Relaxed crystal structures

CeAu4Ga2 (I4/mmm), relaxed in r2SCAN:
{"group": "I4/mmm", "cell": {"a": 7.053, "c": 5.39}, "sites": [["Ce", "2a", 0, 0, 0], ["Ga", "4d", 0, 0.5, 0.25], ["Au", "8h", 0.3023, 0.3023, 0]]}

KCeGa8 (Cmmm), relaxed in r2SCAN:
{"group": "Cmmm", "cell": {"a": 6.192, "b": 10.622, "c": 6.256}, "sites": [["Ce", "2a", 0, 0, 0], ["K", "2c", 0.5, 0, 0.5], ["Ga", "4i", 0, 0.3825, 0], ["Ga", "4j", 0, 0.1168, 0.5], ["Ga", "8m", 0.25, 0.25, 0.2503]]}

KCeGa8 (P4/mmm), relaxed in r2SCAN:
{"group": "P4/mmm", "cell": {"a": 4.386, "c": 10.69}, "sites": [["Ce", "1a", 0, 0, 0], ["K", "1d", 0.5, 0.5, 0.5], ["Ga", "2h", 0.5, 0.5, 0.1136], ["Ga", "2g", 0, 0, 0.3796], ["Ga", "4i", 0, 0.5, 0.2474]]}

RbCeGa8 (Cmmm), relaxed in r2SCAN:
{"group": "Cmmm", "cell": {"a": 6.278, "b": 10.608, "c": 6.32}, "sites": [["Ce", "2a", 0, 0, 0], ["Rb", "2c", 0.5, 0, 0.5], ["Ga", "4i", 0, 0.3815, 0], ["Ga", "4j", 0, 0.1186, 0.5], ["Ga", "8m", 0.25, 0.25, 0.2477]]}

CeNi3Te6 (R-3), relaxed in r2SCAN:
{"group": "R-3", "cell": {"a": 6.682, "c": 21.385}, "sites": [["Ce", "3a", 0, 0, 0], ["Ni", "3b", 0, 0, 0.5], ["Ni", "6c", 0, 0, 0.1628], ["Te", "18f", 0.3471, 0.0051, 0.1013]]}

CeIn6Ga (Fm-3m), relaxed in r2SCAN:
{"group": "Fm-3m", "cell": {"a": 9.35}, "sites": [["Ce", "4a", 0, 0, 0], ["Ga", "4b", 0.5, 0.5, 0.5], ["In", "24d", 0, 0.25, 0.25]]}

K2CeGa6 (R-3m), relaxed in r2SCAN:
{"group": "R-3m", "cell": {"a": 7.45, "c": 14.624}, "sites": [["Ce", "3a", 0, 0, 0], ["K", "6c", 0, 0, 0.3365], ["Ga", "18g", 0.3363, 0, 0.5]]}

RbCeGa8 (I41/amd), relaxed in r2SCAN:
{"group": "I4_1/amd", "origin": 1, "cell": {"a": 6.304, "c": 21.161}, "sites": [["Ce", "4a", 0, 0, 0], ["Rb", "4b", 0, 0, 0.5], ["Ga", "8e", 0, 0, 0.1913], ["Ga", "8e", 0, 0, 0.31], ["Ga", "16f", 0.2464, 0.25, 0.125]]}
